Relaxed structures from a DFT study of Ti(CH3CH(CH2)CH3)Br3 adsorbed on Al-terminated Al3Ti(110)

They can include metastable forms and reference structures, such as a clean host or a free molecule. Learned potentials proposed many of the starting structures, and made any amorphous part.

A slab (Al66Br3C4H9Ti19), relaxed in rev-vdW-DF2 with the first 48 atoms held:
101
Lattice="10.842 0 0 -2.7105 12.9145 0 0 0 27.5" pbc="T T F"
Al 1.355 2.152 6
Al 4.066 2.152 6
Al 6.776 2.152 6
Al 9.487 2.152 6
Al -1.355 6.457 6
Al 1.355 6.457 6
Al 4.066 6.457 6
Al 6.776 6.457 6
Al -1.355 10.762 6
Al 1.355 10.762 6
Al 4.066 10.762 6
Al 6.776 10.762 6
Al 0 0 7.355
Ti 2.711 0 7.355
Al 5.421 0 7.355
Ti 8.132 0 7.355
Ti 0 4.305 7.355
Al 2.71 4.305 7.355
Ti 5.421 4.305 7.355
Al 8.132 4.305 7.355
Al 0 8.61 7.355
Ti 2.711 8.61 7.355
Al 5.421 8.61 7.355
Ti 8.131 8.61 7.355
Al 1.355 2.152 8.71
Al 4.066 2.152 8.71
Al 6.776 2.152 8.71
Al 9.487 2.152 8.71
Al -1.355 6.457 8.71
Al 1.355 6.457 8.71
Al 4.066 6.457 8.71
Al 6.776 6.457 8.71
Al -1.355 10.762 8.71
Al 1.355 10.762 8.71
Al 4.066 10.762 8.71
Al 6.776 10.762 8.71
Ti 0 0 10.066
Al 2.711 0 10.066
Ti 5.421 0 10.066
Al 8.132 0 10.066
Al 0 4.305 10.066
Ti 2.71 4.305 10.066
Al 5.421 4.305 10.066
Ti 8.132 4.305 10.066
Ti 0 8.61 10.066
Al 2.711 8.61 10.066
Ti 5.421 8.61 10.066
Al 8.131 8.61 10.066
Al 1.351 2.145 11.392
Al 4.067 2.149 11.406
Al 9.485 2.15 11.366
Al 6.78 2.154 11.376
Al -1.355 6.465 11.408
Al 1.353 6.46 11.414
Al 4.062 6.452 11.412
Al 6.774 6.457 11.404
Al -1.353 10.768 11.448
Al 1.362 10.769 11.383
Al 4.071 10.762 11.367
Al 6.775 10.759 11.363
Ti 8.133 0 12.763
Ti -0.005 4.289 12.773
Ti 5.427 4.284 12.776
Ti 2.715 8.623 12.768
Ti 8.124 8.633 12.785
Al 5.435 0.008 12.925
Al 8.132 4.332 12.949
Ti 0.006 12.913 12.852
Al 8.126 12.909 12.915
Al 2.712 4.279 13.004
Al 5.422 8.571 12.951
Al -0.011 8.651 13.017
Al 6.804 2.161 14.013
Al 9.455 2.163 14.001
Al 4.1 10.749 13.997
Al 6.743 10.759 13.978
Al 1.323 2.159 14.099
Al 4.095 2.162 14.14
Al 6.772 6.44 14.057
Al -1.35 6.453 14.06
Al 1.355 6.459 14.069
Al 4.059 6.452 14.071
Al 1.395 10.738 14.081
Al -1.391 10.8 14.276
Ti -0.026 12.829 15.605
H 7.819 8.752 15.984
C -1.543 11.104 16.401
Br 0.828 1.51 16.513
Br 1.762 11.19 16.545
H 8.258 11.463 16.502
Br 4.291 1.76 16.604
H -0.601 9.136 16.61
C 8.137 8.924 17.023
C -1.401 9.72 17.103
H -0.992 11.815 17.076
H 8.253 7.939 17.503
H 7.326 9.462 17.543
C -1.012 9.899 18.578
H -0.061 10.438 18.685
H -0.907 8.922 19.073
H -1.793 10.466 19.11

A slab (Al66Br3C4H9Ti19), relaxed in rev-vdW-DF2 with the first 48 atoms held:
101
Lattice="10.842 0 0 -2.7105 12.9145 0 0 0 27.5" pbc="T T F"
Al 1.355 2.152 6
Al 4.066 2.152 6
Al 6.776 2.152 6
Al 9.487 2.152 6
Al -1.355 6.457 6
Al 1.355 6.457 6
Al 4.066 6.457 6
Al 6.776 6.457 6
Al -1.355 10.762 6
Al 1.355 10.762 6
Al 4.066 10.762 6
Al 6.776 10.762 6
Al 0 0 7.355
Ti 2.711 0 7.355
Al 5.421 0 7.355
Ti 8.132 0 7.355
Ti 0 4.305 7.355
Al 2.71 4.305 7.355
Ti 5.421 4.305 7.355
Al 8.132 4.305 7.355
Al 0 8.61 7.355
Ti 2.711 8.61 7.355
Al 5.421 8.61 7.355
Ti 8.131 8.61 7.355
Al 1.355 2.152 8.71
Al 4.066 2.152 8.71
Al 6.776 2.152 8.71
Al 9.487 2.152 8.71
Al -1.355 6.457 8.71
Al 1.355 6.457 8.71
Al 4.066 6.457 8.71
Al 6.776 6.457 8.71
Al -1.355 10.762 8.71
Al 1.355 10.762 8.71
Al 4.066 10.762 8.71
Al 6.776 10.762 8.71
Ti 0 0 10.066
Al 2.711 0 10.066
Ti 5.421 0 10.066
Al 8.132 0 10.066
Al 0 4.305 10.066
Ti 2.71 4.305 10.066
Al 5.421 4.305 10.066
Ti 8.132 4.305 10.066
Ti 0 8.61 10.066
Al 2.711 8.61 10.066
Ti 5.421 8.61 10.066
Al 8.131 8.61 10.066
Al 9.49 2.148 11.363
Al 1.352 2.153 11.369
Al 4.06 2.159 11.386
Al 6.775 2.16 11.441
Al -1.354 6.454 11.368
Al 1.351 6.46 11.376
Al 4.065 6.453 11.41
Al 6.78 6.45 11.393
Al -1.354 10.761 11.41
Al 1.36 10.771 11.41
Al 4.067 10.763 11.411
Al 6.774 10.756 11.413
Ti 2.706 0.02 12.773
Ti 8.138 0.019 12.782
Ti -0.001 4.304 12.763
Ti 2.705 8.598 12.775
Ti 8.137 8.587 12.778
Al 2.696 4.31 12.923
Ti 5.415 4.307 12.85
Al 8.139 4.303 12.91
Al 8.131 12.877 12.947
Al 5.429 0.038 13.007
Al 0.002 8.645 12.955
Al 5.42 8.582 13.003
Al 1.319 2.142 14
Al 9.516 2.143 13.979
Al -1.318 6.466 14.003
Al 1.331 6.468 14.013
Al 4.022 2.133 14.089
Al 4.04 6.46 14.147
Al 6.812 6.461 14.103
Al -1.354 10.763 14.072
Al 1.36 10.766 14.065
Al 4.066 10.76 14.063
Al 6.773 10.758 14.071
Al 6.797 2.177 14.235
Ti 5.479 4.199 15.61
H 7.97 0.534 16.137
H 5.489 0.118 16.247
C 7.06 2.49 16.337
H 8.002 3.065 16.377
Br 7.317 5.81 16.522
Br 3.642 2.648 16.554
Br 3.885 6.101 16.606
C 7.358 1.067 16.892
C 6.115 0.22 17.149
H 6.405 2.967 17.113
H 3.698 12.122 17.47
H 5.488 0.658 17.941
H 9.145 1.728 17.969
C 8.21 1.182 18.162
H 8.471 0.183 18.546
H 7.661 1.718 18.954

A slab (Al66Br3C4H9Ti19), relaxed in rev-vdW-DF2 with the first 48 atoms held:
101
Lattice="10.842 0 0 -2.7105 12.9145 0 0 0 27.5" pbc="T T F"
Al 1.355 2.152 6
Al 4.066 2.152 6
Al 6.776 2.152 6
Al 9.487 2.152 6
Al -1.355 6.457 6
Al 1.355 6.457 6
Al 4.066 6.457 6
Al 6.776 6.457 6
Al -1.355 10.762 6
Al 1.355 10.762 6
Al 4.066 10.762 6
Al 6.776 10.762 6
Al 0 0 7.355
Ti 2.711 0 7.355
Al 5.421 0 7.355
Ti 8.132 0 7.355
Ti 0 4.305 7.355
Al 2.71 4.305 7.355
Ti 5.421 4.305 7.355
Al 8.132 4.305 7.355
Al 0 8.61 7.355
Ti 2.711 8.61 7.355
Al 5.421 8.61 7.355
Ti 8.131 8.61 7.355
Al 1.355 2.152 8.71
Al 4.066 2.152 8.71
Al 6.776 2.152 8.71
Al 9.487 2.152 8.71
Al -1.355 6.457 8.71
Al 1.355 6.457 8.71
Al 4.066 6.457 8.71
Al 6.776 6.457 8.71
Al -1.355 10.762 8.71
Al 1.355 10.762 8.71
Al 4.066 10.762 8.71
Al 6.776 10.762 8.71
Ti 0 0 10.066
Al 2.711 0 10.066
Ti 5.421 0 10.066
Al 8.132 0 10.066
Al 0 4.305 10.066
Ti 2.71 4.305 10.066
Al 5.421 4.305 10.066
Ti 8.132 4.305 10.066
Ti 0 8.61 10.066
Al 2.711 8.61 10.066
Ti 5.421 8.61 10.066
Al 8.131 8.61 10.066
Al 1.355 2.148 11.41
Al 4.069 2.145 11.393
Al 6.777 2.149 11.368
Al 9.483 2.155 11.375
Al -1.35 6.466 11.41
Al 1.357 6.458 11.411
Al 4.064 6.451 11.412
Al 6.778 6.456 11.41
Al -1.361 10.769 11.386
Al 1.354 10.77 11.441
Al 4.069 10.758 11.362
Al 6.773 10.763 11.369
Ti 8.13 0 12.763
Ti -0.005 4.293 12.775
Ti 5.427 4.283 12.777
Ti 2.717 8.628 12.781
Ti 8.127 8.63 12.773
Ti 2.704 0.002 12.85
Al 10.827 0.005 12.923
Al 5.421 8.572 12.947
Al 2.718 12.913 12.91
Al 2.709 4.277 13.003
Al 8.134 4.34 12.955
Al 0.008 8.648 13.007
Al 6.814 2.161 14.003
Al 9.463 2.164 14.013
Al 4.096 10.753 13.979
Al 6.74 10.752 14
Al 1.33 2.155 14.147
Al 4.102 2.157 14.103
Al -1.351 6.461 14.065
Al 1.356 6.455 14.063
Al 4.062 6.453 14.071
Al 6.778 6.458 14.072
Al -1.399 10.743 14.09
Al 1.376 10.787 14.235
Ti 0.059 12.809 15.61
H 2.563 9.153 16.141
H 0.084 8.725 16.249
C 1.644 11.105 16.336
H 2.584 11.683 16.373
Br 4.604 1.51 16.523
Br 1.172 1.793 16.606
Br -1.775 11.254 16.555
C 1.947 9.684 16.894
H 0.988 11.581 17.111
C 0.708 8.832 17.151
H 1.005 7.821 17.474
H 0.078 9.268 17.942
H 3.73 10.357 17.972
C 2.796 9.806 18.166
H 3.062 8.809 18.552
H 2.244 10.341 18.955

A slab (Al66Br3C4H9Ti19), relaxed in rev-vdW-DF2 with the first 48 atoms held:
101
Lattice="10.842 0 0 -2.7105 12.9145 0 0 0 27.5" pbc="T T F"
Al 1.355 2.152 6
Al 4.066 2.152 6
Al 6.776 2.152 6
Al 9.487 2.152 6
Al -1.355 6.457 6
Al 1.355 6.457 6
Al 4.066 6.457 6
Al 6.776 6.457 6
Al -1.355 10.762 6
Al 1.355 10.762 6
Al 4.066 10.762 6
Al 6.776 10.762 6
Al 0 0 7.355
Ti 2.711 0 7.355
Al 5.421 0 7.355
Ti 8.132 0 7.355
Ti 0 4.305 7.355
Al 2.71 4.305 7.355
Ti 5.421 4.305 7.355
Al 8.132 4.305 7.355
Al 0 8.61 7.355
Ti 2.711 8.61 7.355
Al 5.421 8.61 7.355
Ti 8.131 8.61 7.355
Al 1.355 2.152 8.71
Al 4.066 2.152 8.71
Al 6.776 2.152 8.71
Al 9.487 2.152 8.71
Al -1.355 6.457 8.71
Al 1.355 6.457 8.71
Al 4.066 6.457 8.71
Al 6.776 6.457 8.71
Al -1.355 10.762 8.71
Al 1.355 10.762 8.71
Al 4.066 10.762 8.71
Al 6.776 10.762 8.71
Ti 0 0 10.066
Al 2.711 0 10.066
Ti 5.421 0 10.066
Al 8.132 0 10.066
Al 0 4.305 10.066
Ti 2.71 4.305 10.066
Al 5.421 4.305 10.066
Ti 8.132 4.305 10.066
Ti 0 8.61 10.066
Al 2.711 8.61 10.066
Ti 5.421 8.61 10.066
Al 8.131 8.61 10.066
Al 1.353 2.149 11.361
Al 4.069 2.154 11.449
Al 6.784 2.159 11.38
Al 9.491 2.154 11.365
Al 4.061 6.449 11.391
Al -1.351 6.46 11.378
Al 1.354 6.456 11.367
Al 6.776 6.454 11.409
Al -1.357 10.762 11.407
Al 1.354 10.77 11.411
Al 4.063 10.765 11.413
Al 6.773 10.757 11.412
Ti 2.702 0.023 12.781
Ti 8.136 0.015 12.768
Ti -0.001 4.308 12.758
Ti 2.705 8.595 12.777
Ti 8.137 8.59 12.778
Al 2.704 4.299 12.924
Ti 5.425 4.298 12.854
Al 8.144 4.313 12.92
Al 5.411 0.042 13.003
Al 0 8.641 12.953
Al 5.422 8.581 13.006
Al 8.133 12.877 12.955
Al 9.523 2.143 13.995
Al 1.322 2.16 13.974
Al -1.329 6.466 14.015
Al 1.322 6.468 14.002
Al 6.818 2.133 14.079
Al 4.031 6.456 14.093
Al 6.802 6.464 14.146
Al -1.359 10.751 14.063
Al 1.358 10.769 14.066
Al 4.067 10.764 14.068
Al 6.77 10.756 14.071
Al 4.022 2.167 14.278
Ti 5.378 4.206 15.604
H 2.123 0.316 16.043
C 4.021 2.304 16.418
H 1.902 2.85 16.448
Br 7.26 2.624 16.529
Br 3.47 5.688 16.494
H 4.549 1.345 16.588
Br 6.927 6.097 16.616
C 2.09 0.776 17.043
C 2.602 2.219 17.04
H 4.603 2.989 17.087
H 1.05 0.727 17.406
H 2.714 0.158 17.71
C 2.585 2.757 18.477
H 2.925 3.8 18.53
H 1.569 2.71 18.897
H 3.244 2.148 19.116
